Relaxed crystal structures

NbMoGeSi3 (P4mm), relaxed in r2SCAN:
{"group": "P4mm", "cell": {"a": 3.258, "c": 8.12}, "sites": [["Mo", "1a", 0, 0, 0], ["Nb", "1b", 0.5, 0.5, 0.4921], ["Si", "1a", 0, 0, 0.322], ["Ge", "1a", 0, 0, 0.6676], ["Si", "1b", 0.5, 0.5, 0.16], ["Si", "1b", 0.5, 0.5, 0.8426]]}

NbWGeSi3 (P4mm), relaxed in r2SCAN:
{"group": "P4mm", "cell": {"a": 3.261, "c": 8.107}, "sites": [["W", "1a", 0, 0, 0], ["Nb", "1b", 0.5, 0.5, 0.4923], ["Si", "1a", 0, 0, 0.3224], ["Ge", "1a", 0, 0, 0.6668], ["Si", "1b", 0.5, 0.5, 0.1608], ["Si", "1b", 0.5, 0.5, 0.8415]]}

NbW2GeSi5 (I4mm), relaxed in r2SCAN:
{"group": "I4mm", "cell": {"a": 3.243, "c": 24.033}, "sites": [["Nb", "2a", 0, 0, 0], ["Ge", "2a", 0, 0, 0.5589], ["Si", "2a", 0, 0, 0.1177], ["W", "2a", 0, 0, 0.6718], ["Si", "2a", 0, 0, 0.225], ["Si", "2a", 0, 0, 0.7801], ["W", "2a", 0, 0, 0.3333], ["Si", "2a", 0, 0, 0.888], ["Si", "2a", 0, 0, 0.4428]]}

TaW2GeSi5 (I4mm), relaxed in r2SCAN:
{"group": "I4mm", "cell": {"a": 3.243, "c": 23.974}, "sites": [["Ta", "2a", 0, 0, 0], ["Ge", "2a", 0, 0, 0.5587], ["Si", "2a", 0, 0, 0.1175], ["W", "2a", 0, 0, 0.6716], ["Si", "2a", 0, 0, 0.225], ["Si", "2a", 0, 0, 0.7801], ["W", "2a", 0, 0, 0.3335], ["Si", "2a", 0, 0, 0.8881], ["Si", "2a", 0, 0, 0.4432]]}

TaW2GeSi5 (C2), relaxed in r2SCAN:
{"group": "C2", "cell": {"a": 4.717, "b": 8.1, "c": 6.572, "beta": 90.21}, "sites": [["Ta", "2a", 0, 0, 0], ["W", "4c", 0.2471, 0.749, 0.3378], ["Ge", "2a", 0, 0.3373, 0], ["Si", "2a", 0, 0.6634, 0], ["Si", "4c", 0.2416, 0.5815, 0.6667], ["Si", "4c", 0.2455, 0.4205, 0.3388]]}

TaW2GeSi5 (P4/nmm), relaxed in r2SCAN:
{"group": "P4/nmm", "origin": 2, "cell": {"a": 3.242, "c": 23.997}, "sites": [["Ge", "2c", 0.25, 0.25, 0.0309], ["Ta", "2c", 0.25, 0.25, 0.9096], ["Si", "2c", 0.25, 0.25, 0.1471], ["Si", "2c", 0.25, 0.25, 0.7981], ["W", "2c", 0.25, 0.25, 0.2568], ["Si", "2c", 0.25, 0.25, 0.6902], ["Si", "2c", 0.25, 0.25, 0.3651], ["W", "2c", 0.25, 0.25, 0.5811], ["Si", "2c", 0.25, 0.25, 0.4724]]}
